Relaxed structures: AlN/Al0.75Ga0.25N on GaN(0001)

Each layer is strained to the substrate's lattice, and an alloy is one quasirandom cell.

A superlattice of the two layers (Al42Ga6N48), relaxed in r2SCAN:
96
Lattice="6.364 0 0 -3.182 5.5114 0 0 0 29.6094" pbc="T T T"
N -0.001 1.833 0.623
N 3.182 1.837 0.617
N -1.595 4.594 0.624
N 1.593 4.594 0.682
Al 1.591 0.919 1.177
Al 4.772 0.925 1.189
Al -0.006 3.67 1.182
Al 3.187 3.67 1.189
N 1.592 0.919 3.079
N 4.772 0.922 3.087
N -0.004 3.672 3.082
N 3.185 3.671 3.087
Al 0.001 1.837 3.634
Al 3.181 1.836 3.636
Al -1.591 4.593 3.633
Al 1.59 4.592 3.628
N 0.001 1.836 5.532
N 3.181 1.836 5.534
N -1.591 4.593 5.532
N 1.591 4.592 5.529
Al 1.591 0.918 6.083
Al 4.773 0.918 6.08
Al 0 3.674 6.08
Al 3.182 3.674 6.08
N 1.59 0.918 7.981
N 4.773 0.918 7.979
N 0 3.674 7.979
N 3.182 3.675 7.979
Al 0 1.837 8.529
Al 3.182 1.837 8.527
Al -1.591 4.592 8.53
Al 1.591 4.593 8.53
N -0.001 1.837 10.428
N 3.182 1.837 10.424
N -1.591 4.592 10.429
N 1.591 4.593 10.429
Al 1.592 0.919 10.974
Al 4.772 0.919 10.976
Al 0 3.674 10.98
Al 3.182 3.672 10.976
N 1.593 0.92 12.87
N 4.771 0.92 12.875
N 0 3.674 12.88
N 3.182 3.671 12.874
Al 0.001 1.833 13.422
Al 3.181 1.836 13.43
Al -1.594 4.596 13.419
Al 1.594 4.595 13.424
N 0.002 1.794 15.32
N 3.18 1.835 15.339
N -1.627 4.616 15.315
N 1.627 4.614 15.323
Al 1.592 0.917 15.899
Al 4.773 0.921 15.891
Ga -0.003 3.674 15.89
Al 3.185 3.673 15.888
N 1.591 0.916 17.815
N 4.774 0.957 17.797
N -0.034 3.657 17.847
N 3.219 3.657 17.79
Al 0.001 1.833 18.376
Al 3.182 1.84 18.364
Al -1.596 4.593 18.385
Ga 1.598 4.593 18.388
N 0 1.876 20.278
N 3.182 1.88 20.267
N -1.594 4.554 20.297
N 1.593 4.554 20.356
Ga 1.593 0.92 20.878
Ga 4.77 0.927 20.89
Al -0.006 3.673 20.885
Al 3.188 3.671 20.889
N 1.594 0.921 22.845
N -0.003 3.672 22.8
N 3.185 3.669 22.797
N 4.77 0.924 22.856
Al 0.002 1.84 23.373
Al 3.18 1.842 23.384
Al -1.594 4.59 23.362
Al 1.594 4.588 23.359
N 0.003 1.798 25.269
N 3.179 1.839 25.289
N -1.627 4.613 25.262
N 1.627 4.61 25.266
Al 1.592 0.918 25.843
Al 4.773 0.921 25.833
Ga -0.002 3.674 25.843
Al 3.185 3.673 25.84
N 4.774 0.96 27.738
N 3.219 3.654 27.742
N 1.591 0.917 27.759
N -0.035 3.655 27.8
Al 0.001 1.829 28.327
Al 3.182 1.836 28.316
Al -1.597 4.597 28.33
Ga 1.598 4.597 28.332
